Relaxed structures from a DFT study of the reaction O-H* + O-Hf(MeCp)2(OMe)* → (O)2Hf(MeCp)2* + MeOH (later ligand exchange; following O-H* + Hf(MeCp)2Me(OMe) → O-Hf(MeCp)2(OMe)* + CH4; the grafted Hf is bonded to one O of the surface) on hydroxylated monoclinic HfO2(-111), with 2.3 terminal OH and 2.3 bridging OH per nm²

They can include metastable forms and reference structures, such as a clean host or a free molecule. Learned potentials proposed many of the starting structures, and made any amorphous part.

A slab (C13H28Hf37O79), relaxed in r2SCAN+rVV10 with the first 45 atoms held:
157
Lattice="11.8704 0 0 -4.9449 11.0328 0 0 0 30" pbc="T T F"
H 5.751 0.775 6.004
H 0.148 4.439 6
H 6.411 8.122 6.001
O 6.536 0.742 6.556
O 0.933 4.409 6.553
O 7.196 8.091 6.554
H 7.313 2.317 6.789
H 1.708 5.995 6.787
H -3.897 9.674 6.787
O 7.827 3.063 7.194
O 2.221 6.74 7.193
O -3.384 10.418 7.194
O 10.59 0.437 7.717
O 4.985 4.115 7.717
O -0.62 7.793 7.717
O 4.18 0.523 7.891
O -1.425 4.201 7.891
O 4.84 7.878 7.891
O 1.743 1.992 8.309
Hf 9.5 2.307 8.263
O 8.008 5.67 8.308
Hf 3.895 5.984 8.263
O 2.403 9.348 8.307
Hf -1.71 9.662 8.263
Hf 6.26 0.164 8.485
O 8.253 0.694 8.528
Hf 3.756 2.563 8.468
Hf 0.655 3.841 8.484
O 2.648 4.372 8.528
Hf -1.849 6.241 8.467
Hf 6.92 7.519 8.484
O -2.957 8.05 8.527
Hf 4.416 9.918 8.467
Hf 0.508 0.409 8.787
Hf 6.774 4.087 8.787
Hf 1.168 7.764 8.787
O 5.817 2.116 9.188
O 0.213 5.793 9.187
O 6.478 9.47 9.187
O -0.556 2.245 9.378
O 5.71 5.923 9.378
O 0.104 9.6 9.378
O 8.502 3.201 9.728
O 2.897 6.879 9.728
O -2.708 10.556 9.728
O 3.7 2.763 10.433
O -1.91 6.448 10.432
O 4.363 10.123 10.436
O 6.614 0.149 10.795
O 1.008 3.824 10.782
O 7.275 7.506 10.791
O 0.206 0.297 10.94
O 6.471 3.974 10.937
O 0.863 7.66 10.944
Hf 5.493 1.973 11.293
Hf -0.114 5.655 11.288
Hf 6.154 9.334 11.298
Hf -0.267 2.275 11.541
Hf 5.996 5.954 11.542
O 4.223 0.413 11.611
O -1.383 4.088 11.607
O 4.888 7.767 11.618
Hf 0.388 9.641 11.593
O 9.625 1.677 11.681
Hf 8.511 3.489 11.748
O 4.021 5.359 11.67
Hf 2.903 7.176 11.746
O -1.586 9.035 11.693
Hf -2.689 10.849 11.758
Hf 8.361 0.114 11.989
Hf 2.757 3.801 11.974
Hf -2.853 7.472 11.989
O 8.033 5.466 12.349
O 2.438 9.152 12.349
O 1.774 1.793 12.35
O 7.231 1.949 12.516
O 1.627 5.634 12.491
O -3.967 9.311 12.517
O 4.558 3.003 12.842
O -1.068 6.666 12.835
O 5.213 10.345 12.853
O -0.274 2.548 13.567
O 5.984 6.199 13.579
O 0.39 9.918 13.619
O 8.798 3.522 13.914
O 3.202 7.188 13.907
O -2.385 10.903 13.962
O 2.427 3.684 14.057
O -3.211 7.315 14.09
O 3.099 11.019 14.088
Hf 1.477 1.691 14.493
Hf 7.739 5.348 14.495
Hf 2.116 9.038 14.491
O -0.002 5.057 14.744
O 5.589 1.398 14.829
Hf 7.583 1.922 14.804
Hf 4.496 3.23 14.798
Hf 1.984 5.605 14.796
Hf -1.115 6.874 14.788
O 6.276 8.738 14.779
Hf -3.593 9.288 14.799
Hf 5.162 10.558 14.817
O 0.249 0.102 14.967
Hf -1.262 3.464 15.025
O 6.514 3.776 15.019
Hf 4.995 7.146 15.021
O 0.907 7.436 15.001
Hf -0.632 10.833 15.203
O -1.514 8.865 15.261
O 9.67 1.577 15.396
O 4.061 5.258 15.428
O 3.241 1.753 15.549
O -2.349 5.323 15.571
O 3.927 8.999 15.554
O 0.409 2.709 16.112
O 6.69 6.391 16.123
O 1.182 10.045 16.097
H 0.926 3.473 16.486
H 7.211 7.122 16.505
H 1.71 10.79 16.48
O 1.709 5.003 16.732
O 7.376 1.338 16.761
O -3.705 8.912 16.789
H 5.963 9.685 17.125
H 10.658 0.437 17.241
H 8.214 1.299 17.231
H 2.524 4.952 17.237
H -0.248 7.544 17.155
O -1.303 10.709 17.335
H 5.198 1.062 17.505
H -2.643 6.332 17.705
C 5.801 10.534 17.801
C 4.294 0.747 18.034
H 1.134 1.372 18.056
H 3.621 1.603 18.124
C -0.845 7.599 18.056
Hf -2.648 9.414 18.322
H 4.864 10.352 18.331
C -2.07 6.967 18.364
H 1.173 9.536 18.395
C 6.945 10.623 18.748
C 1.036 0.564 18.77
H 4.609 0.415 19.026
C -0.409 8.332 19.191
C 0.905 9.025 19.32
H 1.689 8.289 19.522
C -2.425 7.343 19.679
C 7.187 9.724 19.816
C 1.865 0.311 19.901
H 6.578 8.865 20.061
H 0.908 9.74 20.145
H 2.698 0.912 20.228
H 8.565 7.02 20.215
C -1.388 8.173 20.188
C -3.578 10.205 20.556
H -1.332 8.594 21.179
H -3.19 9.769 21.461

A slab (C12H24Hf37O78), relaxed in r2SCAN+rVV10 with the first 45 atoms held:
151
Lattice="11.8704 0 0 -4.9449 11.0328 0 0 0 30" pbc="T T F"
H 5.751 0.775 6.004
H 0.148 4.439 6
H 6.411 8.122 6.001
O 6.536 0.742 6.556
O 0.933 4.409 6.553
O 7.196 8.091 6.554
H 7.313 2.317 6.789
H 1.708 5.995 6.787
H -3.897 9.674 6.787
O 7.827 3.063 7.194
O 2.221 6.74 7.193
O -3.384 10.418 7.194
O 10.59 0.437 7.717
O 4.985 4.115 7.717
O -0.62 7.793 7.717
O 4.18 0.523 7.891
O -1.425 4.201 7.891
O 4.84 7.878 7.891
O 1.743 1.992 8.309
Hf 9.5 2.307 8.263
O 8.008 5.67 8.308
Hf 3.895 5.984 8.263
O 2.403 9.348 8.307
Hf -1.71 9.662 8.263
Hf 6.26 0.164 8.485
O 8.253 0.694 8.528
Hf 3.756 2.563 8.468
Hf 0.655 3.841 8.484
O 2.648 4.372 8.528
Hf -1.849 6.241 8.467
Hf 6.92 7.519 8.484
O -2.957 8.05 8.527
Hf 4.416 9.918 8.467
Hf 0.508 0.409 8.787
Hf 6.774 4.087 8.787
Hf 1.168 7.764 8.787
O 5.817 2.116 9.188
O 0.213 5.793 9.187
O 6.478 9.47 9.187
O -0.556 2.245 9.378
O 5.71 5.923 9.378
O 0.104 9.6 9.378
O 8.502 3.201 9.728
O 2.897 6.879 9.728
O -2.708 10.556 9.728
O 3.698 2.77 10.435
O -1.91 6.446 10.435
O 4.358 10.115 10.432
O 6.611 0.144 10.783
O 1.009 3.824 10.786
O 7.274 7.501 10.789
O 0.207 0.299 10.938
O 6.472 3.983 10.94
O 0.865 7.652 10.937
Hf 5.487 1.975 11.295
Hf -0.116 5.656 11.291
Hf 6.155 9.331 11.298
Hf -0.266 2.275 11.537
Hf 0.389 9.63 11.539
O 4.222 0.412 11.618
O -1.379 4.093 11.626
Hf 6 5.957 11.559
O 4.889 7.764 11.624
O 9.624 1.685 11.669
O 4.026 5.354 11.682
O -1.586 9.036 11.675
Hf 8.507 3.501 11.751
Hf 2.914 7.164 11.755
Hf -2.703 10.841 11.758
Hf 8.363 0.123 11.975
Hf 2.756 3.793 11.988
Hf -2.859 7.482 11.999
O 1.78 1.79 12.357
O 8.032 5.481 12.365
O 2.431 9.139 12.351
O 7.23 1.953 12.491
O 1.634 5.626 12.501
O -3.978 9.304 12.508
O -1.055 6.692 12.836
O 5.214 10.367 12.837
O 4.553 3.004 12.851
O -0.268 2.522 13.564
O 5.986 6.212 13.611
O 0.379 9.898 13.568
O 8.787 3.507 13.906
O 3.224 7.176 13.937
O -2.414 10.873 13.94
O 2.433 3.657 14.089
O -3.181 7.348 14.108
O 3.08 11.029 14.063
Hf 1.479 1.673 14.51
Hf 7.726 5.356 14.521
Hf 2.124 9.03 14.482
O 0.007 5.065 14.731
O 5.594 1.385 14.75
Hf 7.588 1.924 14.792
Hf 4.497 3.203 14.816
Hf 1.995 5.6 14.807
Hf -1.104 6.885 14.79
O 6.247 8.741 14.765
Hf 5.15 10.575 14.797
Hf -3.622 9.276 14.893
O 0.242 0.098 14.996
Hf -1.255 3.46 15.001
O 6.507 3.762 15.017
O 0.91 7.446 14.993
Hf -0.602 10.811 15.036
Hf 5.028 7.132 15.096
O 9.661 1.576 15.398
O -1.528 8.911 15.392
O 4.065 5.226 15.452
O -2.322 5.301 15.502
O 3.898 9.045 15.497
O 3.263 1.66 15.585
O 0.409 2.711 16.098
O 1.087 10.059 16.098
O 6.782 6.367 16.153
H 0.918 3.463 16.496
H 1.599 10.81 16.491
O 7.318 1.364 16.742
O 1.689 5.042 16.746
O -3.906 8.906 16.849
H 3.968 7.789 17.198
H 6.156 10.502 17.155
H 8.128 1.349 17.258
H 2.49 4.982 17.273
H -1.332 6.91 17.258
H 4.362 10.544 17.413
H 9.031 4.697 17.742
Hf 7.352 7.365 17.832
C 4.756 7.784 17.94
C 5.334 10.346 17.869
C -2.049 6.759 18.048
C 9.079 5.591 18.34
H -1.927 9.648 18.264
C 5.373 8.965 18.431
H 10.439 0.058 18.65
H 4.675 5.702 18.74
C 5.019 6.72 18.847
C -2.244 7.706 19.08
H -0.541 8.998 19.139
C -1.631 9.064 19.139
C 8.409 5.812 19.558
C 6.053 8.603 19.615
C 5.791 7.233 19.891
C -3.122 7.114 20.009
H -1.942 9.6 20.037
H 7.763 5.104 20.054
H 6.619 9.284 20.235
H 6.145 6.683 20.746
H 8.396 7.587 20.913

A slab (C12H24Hf37O78), relaxed in r2SCAN+rVV10 with the first 45 atoms held:
151
Lattice="11.8704 0 0 -4.9449 11.0328 0 0 0 30" pbc="T T F"
H 5.751 0.775 6.004
H 0.148 4.439 6
H 6.411 8.122 6.001
O 6.536 0.742 6.556
O 0.933 4.409 6.553
O 7.196 8.091 6.554
H 7.313 2.317 6.789
H 1.708 5.995 6.787
H -3.897 9.674 6.787
O 7.827 3.063 7.194
O 2.221 6.74 7.193
O -3.384 10.418 7.194
O 10.59 0.437 7.717
O 4.985 4.115 7.717
O -0.62 7.793 7.717
O 4.18 0.523 7.891
O -1.425 4.201 7.891
O 4.84 7.878 7.891
O 1.743 1.992 8.309
Hf 9.5 2.307 8.263
O 8.008 5.67 8.308
Hf 3.895 5.984 8.263
O 2.403 9.348 8.307
Hf -1.71 9.662 8.263
Hf 6.26 0.164 8.485
O 8.253 0.694 8.528
Hf 3.756 2.563 8.468
Hf 0.655 3.841 8.484
O 2.648 4.372 8.528
Hf -1.849 6.241 8.467
Hf 6.92 7.519 8.484
O -2.957 8.05 8.527
Hf 4.416 9.918 8.467
Hf 0.508 0.409 8.787
Hf 6.774 4.087 8.787
Hf 1.168 7.764 8.787
O 5.817 2.116 9.188
O 0.213 5.793 9.187
O 6.478 9.47 9.187
O -0.556 2.245 9.378
O 5.71 5.923 9.378
O 0.104 9.6 9.378
O 8.502 3.201 9.728
O 2.897 6.879 9.728
O -2.708 10.556 9.728
O 3.7 2.769 10.434
O -1.91 6.449 10.435
O 4.357 10.12 10.433
O 6.614 0.145 10.784
O 1.008 3.824 10.784
O 7.274 7.502 10.789
O 0.206 0.3 10.938
O 6.473 3.983 10.941
O 0.865 7.652 10.936
Hf 5.491 1.974 11.293
Hf -0.117 5.656 11.291
Hf 6.153 9.332 11.299
Hf -0.267 2.276 11.537
Hf 0.39 9.63 11.537
O 4.224 0.412 11.614
O -1.382 4.093 11.619
Hf 6.001 5.958 11.561
O 4.889 7.763 11.622
O 9.623 1.687 11.678
O 4.028 5.351 11.684
O -1.584 9.037 11.677
Hf 8.506 3.502 11.753
Hf 2.915 7.161 11.753
Hf -2.703 10.842 11.757
Hf 8.362 0.124 11.983
Hf 2.755 3.791 11.984
Hf -2.858 7.482 11.999
O 2.433 9.137 12.348
O 1.782 1.79 12.354
O 8.031 5.484 12.366
O 7.228 1.953 12.499
O 1.634 5.625 12.499
O -3.976 9.306 12.508
O 4.553 2.995 12.849
O -1.055 6.69 12.837
O 5.206 10.361 12.839
O -0.254 2.547 13.559
O 5.986 6.212 13.613
O 0.386 9.906 13.567
O 8.785 3.521 13.91
O 3.225 7.172 13.933
O -2.404 10.878 13.937
O 2.436 3.66 14.085
O -3.177 7.35 14.11
O 3.065 11.023 14.076
Hf 1.479 1.678 14.507
Hf 7.727 5.361 14.527
Hf 2.133 9.021 14.472
O 0.008 5.068 14.734
O 5.599 1.39 14.797
Hf 7.61 1.93 14.806
Hf 4.497 3.208 14.809
Hf 1.996 5.6 14.807
Hf -1.103 6.885 14.792
O 6.254 8.738 14.766
Hf 5.149 10.574 14.803
Hf -3.619 9.28 14.889
O 0.248 0.099 14.977
Hf -1.254 3.461 15.005
O 6.506 3.764 15.022
O 0.911 7.446 14.99
Hf -0.602 10.811 15.029
Hf 5.032 7.134 15.1
O 9.68 1.561 15.332
O -1.519 8.915 15.391
O 4.065 5.226 15.455
O -2.32 5.305 15.507
O 3.898 9.036 15.493
O 3.262 1.666 15.588
O 0.409 2.709 16.098
O 1.097 10.047 16.106
O 6.78 6.373 16.161
H 0.918 3.459 16.499
H 1.653 10.755 16.489
O 1.69 5.041 16.746
O 7.463 1.513 16.794
O -3.896 8.919 16.844
H 6.154 10.515 17.09
H 6.653 1.762 17.247
H 3.969 7.819 17.197
H 2.493 4.986 17.27
H -1.333 6.886 17.259
H 4.371 10.656 17.432
H 9.006 4.697 17.772
Hf 7.347 7.388 17.834
C 5.352 10.393 17.835
C 4.757 7.827 17.937
C -2.053 6.758 18.049
H -1.909 9.651 18.232
C 9.062 5.601 18.354
C 5.378 9.015 18.409
H 10.527 0.103 18.599
H 4.662 5.76 18.776
C 5.017 6.777 18.863
C -2.238 7.72 19.068
H -0.52 8.992 19.099
C -1.61 9.072 19.11
C 8.394 5.846 19.57
C 6.058 8.668 19.597
C 5.792 7.304 19.897
C -3.125 7.151 20.004
H -1.906 9.618 20.006
H 7.742 5.152 20.077
H 6.628 9.357 20.204
H 6.146 6.767 20.761
H 8.399 7.639 20.902

A slab (C12H24Hf37O78), relaxed in r2SCAN+rVV10 with the first 45 atoms held:
151
Lattice="11.8704 0 0 -4.9449 11.0328 0 0 0 30" pbc="T T F"
H 5.751 0.775 6.004
H 0.148 4.439 6
H 6.411 8.122 6.001
O 6.536 0.742 6.556
O 0.933 4.409 6.553
O 7.196 8.091 6.554
H 7.313 2.317 6.789
H 1.708 5.995 6.787
H -3.897 9.674 6.787
O 7.827 3.063 7.194
O 2.221 6.74 7.193
O -3.384 10.418 7.194
O 10.59 0.437 7.717
O 4.985 4.115 7.717
O -0.62 7.793 7.717
O 4.18 0.523 7.891
O -1.425 4.201 7.891
O 4.84 7.878 7.891
O 1.743 1.992 8.309
Hf 9.5 2.307 8.263
O 8.008 5.67 8.308
Hf 3.895 5.984 8.263
O 2.403 9.348 8.307
Hf -1.71 9.662 8.263
Hf 6.26 0.164 8.485
O 8.253 0.694 8.528
Hf 3.756 2.563 8.468
Hf 0.655 3.841 8.484
O 2.648 4.372 8.528
Hf -1.849 6.241 8.467
Hf 6.92 7.519 8.484
O -2.957 8.05 8.527
Hf 4.416 9.918 8.467
Hf 0.508 0.409 8.787
Hf 6.774 4.087 8.787
Hf 1.168 7.764 8.787
O 5.817 2.116 9.188
O 0.213 5.793 9.187
O 6.478 9.47 9.187
O -0.556 2.245 9.378
O 5.71 5.923 9.378
O 0.104 9.6 9.378
O 8.502 3.201 9.728
O 2.897 6.879 9.728
O -2.708 10.556 9.728
O 3.717 2.803 10.423
O -1.894 6.475 10.445
O 4.376 10.152 10.43
O 6.622 0.158 10.785
O 1.017 3.875 10.781
O 7.297 7.513 10.824
O 0.185 0.285 10.945
O 6.475 3.991 10.956
O 0.856 7.655 10.951
Hf 5.502 1.979 11.282
Hf -0.111 5.664 11.287
Hf 6.159 9.334 11.298
O 4.216 0.409 11.518
Hf -0.277 2.302 11.514
O -1.399 4.089 11.514
O 4.878 7.766 11.507
Hf 5.99 5.981 11.604
Hf 0.375 9.652 11.578
O 4.028 5.374 11.717
Hf 2.913 7.211 11.739
O -1.584 9.013 11.724
Hf -2.69 10.85 11.728
O 9.652 1.67 11.755
Hf 8.513 3.499 11.773
Hf 8.357 0.114 11.98
Hf 2.77 3.817 11.968
Hf -2.851 7.453 12.037
O 1.754 1.822 12.232
O 2.398 9.186 12.331
O 8.024 5.467 12.388
O 7.232 1.957 12.512
O 1.636 5.661 12.561
O -3.959 9.306 12.566
O 4.518 2.926 12.834
O -1.086 6.538 12.901
O 5.131 10.19 12.868
O -0.201 2.791 13.538
O 6.025 6.394 13.634
O 0.365 9.98 13.613
O 3.284 7.295 13.833
O -2.279 10.981 13.822
O 8.869 3.535 13.942
O 8.032 0.024 14.077
O 2.414 3.668 14.05
O -3.194 7.351 14.15
Hf 1.495 1.736 14.334
O 0.194 0.155 14.464
Hf 7.749 5.377 14.516
Hf 2.128 9.095 14.469
Hf 2.109 5.715 14.73
Hf 7.6 1.935 14.816
Hf 4.508 3.185 14.79
Hf -1.072 6.854 14.843
O 0.916 7.484 14.815
Hf -3.565 9.415 14.756
Hf 5.171 10.607 14.807
O 5.561 1.363 14.892
O 6.521 3.76 14.906
Hf -1.163 3.443 15.115
O 4.133 5.157 15.115
O 0.19 5.095 15.22
Hf 4.912 7.183 15.203
O 6.404 8.849 15.247
Hf -0.689 10.786 15.176
O -1.503 8.808 15.308
O 9.723 1.587 15.364
O 3.933 9.092 15.519
O -2.308 5.3 15.582
O 3.159 1.757 15.679
O 0.54 2.415 16.089
O 1.081 10.014 16.146
O 6.617 6.239 16.177
O -2.897 10.603 16.394
O 3.053 6.73 16.452
H 1.605 10.759 16.528
H 11.425 0.061 16.829
O 7.408 1.359 16.751
H 7.1 6.76 16.825
H 2.619 7.474 16.886
H 5.346 2.642 17.239
Hf 1.678 1.252 17.349
H 8.205 1.285 17.291
H 4.232 4.084 17.289
C 11.429 0.29 17.894
C 4.672 3.253 17.852
H 10.405 2.3 18.001
H -3.844 8.913 18.064
H 6.381 8.275 18.185
H 4.575 0.389 18.483
C 10.675 1.372 18.485
C 3.644 2.412 18.529
H 5.327 3.724 18.592
C 7.125 8.909 18.685
C 3.753 1.021 18.796
C 6.584 10.285 18.891
C 2.441 2.864 19.125
H 2.069 3.879 19.092
C 2.638 0.626 19.571
H 7.363 8.433 19.639
C 10.414 1.033 19.8
C 1.821 1.763 19.77
H -2.524 10.662 19.923
C 5.996 10.768 20.048
H 0.875 1.77 20.29
H 9.926 1.664 20.53
H 5.951 10.239 20.991

A slab (C12H24Hf37O78), relaxed in r2SCAN+rVV10 with the first 45 atoms held:
151
Lattice="11.8704 0 0 -4.9449 11.0328 0 0 0 30" pbc="T T F"
H 5.751 0.775 6.004
H 0.148 4.439 6
H 6.411 8.122 6.001
O 6.536 0.742 6.556
O 0.933 4.409 6.553
O 7.196 8.091 6.554
H 7.313 2.317 6.789
H 1.708 5.995 6.787
H -3.897 9.674 6.787
O 7.827 3.063 7.194
O 2.221 6.74 7.193
O -3.384 10.418 7.194
O 10.59 0.437 7.717
O 4.985 4.115 7.717
O -0.62 7.793 7.717
O 4.18 0.523 7.891
O -1.425 4.201 7.891
O 4.84 7.878 7.891
O 1.743 1.992 8.309
Hf 9.5 2.307 8.263
O 8.008 5.67 8.308
Hf 3.895 5.984 8.263
O 2.403 9.348 8.307
Hf -1.71 9.662 8.263
Hf 6.26 0.164 8.485
O 8.253 0.694 8.528
Hf 3.756 2.563 8.468
Hf 0.655 3.841 8.484
O 2.648 4.372 8.528
Hf -1.849 6.241 8.467
Hf 6.92 7.519 8.484
O -2.957 8.05 8.527
Hf 4.416 9.918 8.467
Hf 0.508 0.409 8.787
Hf 6.774 4.087 8.787
Hf 1.168 7.764 8.787
O 5.817 2.116 9.188
O 0.213 5.793 9.187
O 6.478 9.47 9.187
O -0.556 2.245 9.378
O 5.71 5.923 9.378
O 0.104 9.6 9.378
O 8.502 3.201 9.728
O 2.897 6.879 9.728
O -2.708 10.556 9.728
O 3.698 2.77 10.435
O -1.91 6.446 10.436
O 4.358 10.116 10.433
O 6.611 0.144 10.783
O 1.008 3.824 10.786
O 7.274 7.501 10.789
O 0.207 0.299 10.938
O 6.472 3.983 10.94
O 0.865 7.652 10.937
Hf 5.487 1.975 11.295
Hf -0.116 5.656 11.291
Hf 6.155 9.331 11.298
Hf -0.266 2.275 11.537
Hf 0.389 9.63 11.539
O 4.222 0.412 11.618
O -1.379 4.092 11.626
Hf 5.999 5.957 11.559
O 4.889 7.764 11.624
O 9.624 1.685 11.669
O 4.026 5.354 11.682
O -1.587 9.036 11.675
Hf 8.507 3.501 11.75
Hf 2.914 7.164 11.754
Hf -2.704 10.841 11.758
Hf 8.363 0.123 11.975
Hf 2.756 3.793 11.988
Hf -2.859 7.482 11.999
O 1.78 1.79 12.357
O 8.031 5.481 12.365
O 2.431 9.139 12.351
O 7.23 1.953 12.491
O 1.634 5.627 12.502
O -3.978 9.304 12.509
O -1.055 6.692 12.837
O 5.214 10.367 12.837
O 4.552 3.004 12.85
O -0.268 2.521 13.564
O 5.986 6.213 13.61
O 0.379 9.898 13.568
O 8.787 3.507 13.906
O 3.223 7.177 13.937
O -2.414 10.873 13.94
O 2.432 3.657 14.089
O -3.181 7.348 14.109
O 3.08 11.029 14.063
Hf 1.479 1.674 14.51
Hf 7.726 5.356 14.521
Hf 2.124 9.03 14.482
O 5.594 1.385 14.75
O 0.007 5.065 14.731
Hf 7.587 1.925 14.792
Hf 4.496 3.203 14.816
Hf 1.995 5.6 14.807
Hf -1.104 6.885 14.79
O 6.247 8.741 14.767
Hf 5.15 10.575 14.798
Hf -3.622 9.276 14.895
O 0.242 0.097 14.997
Hf -1.255 3.46 15.002
O 6.506 3.762 15.016
O 0.909 7.446 14.994
Hf -0.602 10.812 15.034
Hf 5.028 7.131 15.095
O 9.661 1.577 15.398
O -1.527 8.911 15.393
O 4.064 5.227 15.452
O -2.323 5.301 15.501
O 3.898 9.046 15.497
O 3.263 1.661 15.585
O 0.409 2.711 16.098
O 1.086 10.059 16.098
O 6.779 6.366 16.153
H 0.919 3.463 16.496
H 1.598 10.809 16.492
O 7.317 1.366 16.743
O 1.688 5.04 16.746
O -3.902 8.901 16.85
H 3.968 7.793 17.197
H 6.158 10.499 17.15
H 8.127 1.353 17.259
H 2.491 4.98 17.271
H -1.341 6.874 17.264
H 4.365 10.549 17.416
H 9.004 4.672 17.741
Hf 7.35 7.362 17.833
C 4.754 7.787 17.941
C 5.338 10.346 17.868
C -2.06 6.728 18.053
H -1.652 9.495 18.165
C 9.06 5.563 18.342
C 5.374 8.966 18.431
H 10.45 0.059 18.647
H 4.665 5.706 18.743
C 5.013 6.723 18.85
C -2.255 7.675 19.084
C -1.622 9.023 19.148
H -0.574 8.945 19.449
C 8.388 5.787 19.558
C 6.052 8.604 19.615
C 5.786 7.235 19.893
H -2.132 9.671 19.862
H 7.731 5.085 20.048
C -3.139 7.087 20.011
H 6.62 9.284 20.234
H 6.137 6.685 20.749
H 8.378 7.562 20.914

A slab (C12H24Hf37O78), relaxed in r2SCAN+rVV10 with the first 45 atoms held:
151
Lattice="11.8704 0 0 -4.9449 11.0328 0 0 0 30" pbc="T T F"
H 5.751 0.775 6.004
H 0.148 4.439 6
H 6.411 8.122 6.001
O 6.536 0.742 6.556
O 0.933 4.409 6.553
O 7.196 8.091 6.554
H 7.313 2.317 6.789
H 1.708 5.995 6.787
H -3.897 9.674 6.787
O 7.827 3.063 7.194
O 2.221 6.74 7.193
O -3.384 10.418 7.194
O 10.59 0.437 7.717
O 4.985 4.115 7.717
O -0.62 7.793 7.717
O 4.18 0.523 7.891
O -1.425 4.201 7.891
O 4.84 7.878 7.891
O 1.743 1.992 8.309
Hf 9.5 2.307 8.263
O 8.008 5.67 8.308
Hf 3.895 5.984 8.263
O 2.403 9.348 8.307
Hf -1.71 9.662 8.263
Hf 6.26 0.164 8.485
O 8.253 0.694 8.528
Hf 3.756 2.563 8.468
Hf 0.655 3.841 8.484
O 2.648 4.372 8.528
Hf -1.849 6.241 8.467
Hf 6.92 7.519 8.484
O -2.957 8.05 8.527
Hf 4.416 9.918 8.467
Hf 0.508 0.409 8.787
Hf 6.774 4.087 8.787
Hf 1.168 7.764 8.787
O 5.817 2.116 9.188
O 0.213 5.793 9.187
O 6.478 9.47 9.187
O -0.556 2.245 9.378
O 5.71 5.923 9.378
O 0.104 9.6 9.378
O 8.502 3.201 9.728
O 2.897 6.879 9.728
O -2.708 10.556 9.728
O 3.71 2.775 10.438
O -1.9 6.464 10.43
O 4.354 10.127 10.432
O 6.62 0.168 10.794
O 1.015 3.811 10.799
O 7.277 7.516 10.778
O 0.205 0.301 10.949
O 6.473 3.977 10.95
O 0.86 7.655 10.937
Hf 5.494 1.977 11.292
Hf -0.109 5.649 11.284
Hf 6.155 9.333 11.281
Hf 5.989 5.969 11.531
Hf 0.402 9.638 11.549
O 4.222 0.413 11.586
Hf -0.287 2.275 11.588
O -1.384 4.087 11.558
O 4.873 7.768 11.583
O 9.607 1.676 11.685
Hf 8.521 3.507 11.732
O 4.023 5.349 11.707
O -1.57 9.036 11.694
Hf 2.894 7.189 11.771
Hf -2.691 10.842 11.772
Hf 8.351 0.098 12.003
Hf 2.754 3.791 11.983
Hf -2.84 7.491 11.98
O 8.044 5.511 12.329
O 1.774 1.777 12.377
O 2.401 9.156 12.358
O 1.618 5.628 12.506
O -3.982 9.308 12.51
O 7.23 1.958 12.566
O -1.054 6.647 12.839
O 5.189 10.319 12.831
O 4.544 2.926 12.87
O -0.287 2.561 13.611
O 6.004 6.28 13.552
O 0.357 9.984 13.584
O 8.87 3.564 13.824
O 3.206 7.169 13.923
O -2.386 10.825 13.979
O 2.426 3.682 14.069
O -3.092 7.423 14.106
O 3.049 11.01 14.103
Hf 7.751 5.398 14.44
Hf 1.457 1.683 14.489
Hf 2.072 9.105 14.617
Hf 7.702 2.024 14.741
O 6.279 8.714 14.747
Hf 4.517 3.258 14.808
O 6.519 3.847 14.817
O -0.035 5.042 14.825
Hf 1.978 5.592 14.785
Hf -1.072 6.833 14.802
Hf -3.655 9.304 14.849
Hf 5.138 10.504 14.783
O 0.237 0.077 15.028
Hf 4.984 7.134 15.03
O 0.892 7.42 14.973
Hf -0.464 10.891 15.14
O 9.716 1.428 15.185
O 5.746 1.515 15.154
Hf -1.372 3.428 15.173
O 4.074 5.241 15.436
O 3.29 1.724 15.49
O -2.363 5.375 15.502
O 3.936 8.973 15.594
O -1.511 8.999 15.742
O 0.41 2.679 16.13
O 6.702 6.362 16.099
O 1.063 10.001 16.057
O 8.604 3.038 16.449
H 0.926 3.433 16.511
H 7.201 7.119 16.487
O 1.741 5.012 16.74
H 8.143 3.788 16.839
O -3.832 8.673 16.814
H -0.39 6.089 16.992
H 1.686 0.89 17.06
H 2.576 4.931 17.208
H 4.365 0.757 17.572
H 8.846 5.878 17.66
Hf -2.127 8.877 17.718
C -0.933 6.635 17.756
C 2.173 0.355 17.854
H 1.343 8.592 17.915
C 3.565 0.258 18.104
H 6.522 10.083 18.15
C -2.263 6.415 18.198
H 1.821 6.978 18.429
C -0.24 7.393 18.749
C 1.187 7.829 18.686
C -3.469 10.756 18.903
H 11.399 0.602 18.991
C 6.917 10.645 19.001
C -1.209 10.593 19.321
C -2.413 7.071 19.435
H 1.511 8.234 19.645
C -1.155 7.632 19.784
C -2.5 10.267 19.81
H -0.264 10.376 19.792
H 6.616 10.131 19.915
H 8.552 7.11 20.024
H -0.937 8.185 20.684
H -2.719 9.743 20.728
